Relaxed surfaces of HfRhPd2 (P4/mmm)

Miller indices refer to the conventional cell with roughly a = 3.9 Å, c = 4.0 Å. A slab's termination, or an adsorbate's site, needn't be the most stable one. Unless it was free, the lattice is the bulk crystal's, which may come from another functional.

A (111) slab (4 Hf, 8 Pd and 4 Rh atoms), relaxed in RPBE:
16
Lattice="5.6311 0 0 2.8155 4.973 0 0 0 21.9625" pbc="T T F"
Pd 4.222 2.517 7.467
Pd 7.04 2.517 7.467
Rh 2.816 0.034 7.557
Hf 2.816 4.954 7.69
Hf 5.631 3.404 9.693
Pd 1.409 0.928 9.843
Pd 4.222 0.928 9.843
Rh 2.816 3.394 9.813
Rh 5.631 1.77 12.149
Pd 4.225 4.236 12.119
Pd 7.037 4.236 12.119
Hf 2.816 1.76 12.269
Hf 5.631 0.209 14.272
Rh 2.816 0.157 14.406
Pd 4.225 2.647 14.496
Pd 7.038 2.647 14.496

A (111) slab with C added as an adsorbate (1 C, 4 Hf, 8 Pd and 4 Rh atoms), relaxed in RPBE with the first 8 atoms held:
17
Lattice="5.6311 0 0 2.8155 4.973 0 0 0 21.9625" pbc="T T F"
Pd 4.222 2.517 6.217
Pd 7.04 2.517 6.217
Rh 2.816 0.034 6.307
Hf 2.816 4.954 6.44
Hf 5.631 3.404 8.443
Pd 1.409 0.928 8.593
Pd 4.222 0.928 8.593
Rh 2.816 3.394 8.563
Hf 2.816 1.825 10.874
Pd 4.224 4.282 10.909
Pd 7.038 4.282 10.909
Rh 5.631 1.811 10.958
Hf 5.631 0.276 13.013
Rh 2.816 0.185 13.246
Pd 4.223 2.728 13.333
Pd 7.039 2.728 13.333
C 2.816 1.692 14.265

A (111) slab with C added as an adsorbate (1 C, 4 Hf, 8 Pd and 4 Rh atoms), relaxed in RPBE with the first 8 atoms held:
17
Lattice="5.6311 0 0 2.8155 4.973 0 0 0 21.9625" pbc="T T F"
Pd 4.222 2.517 6.217
Pd 7.04 2.517 6.217
Rh 2.816 0.034 6.307
Hf 2.816 4.954 6.44
Hf 5.631 3.404 8.443
Pd 1.409 0.928 8.593
Pd 4.222 0.928 8.593
Rh 2.816 3.394 8.563
Hf 2.816 1.845 10.869
Rh 5.631 1.796 10.933
Pd 4.235 4.272 10.901
Pd 7.028 4.272 10.901
Hf 5.631 0.24 13.012
Rh 2.816 0.176 13.312
Pd 4.221 2.657 13.39
Pd 7.041 2.657 13.39
C 5.631 3.693 14.385
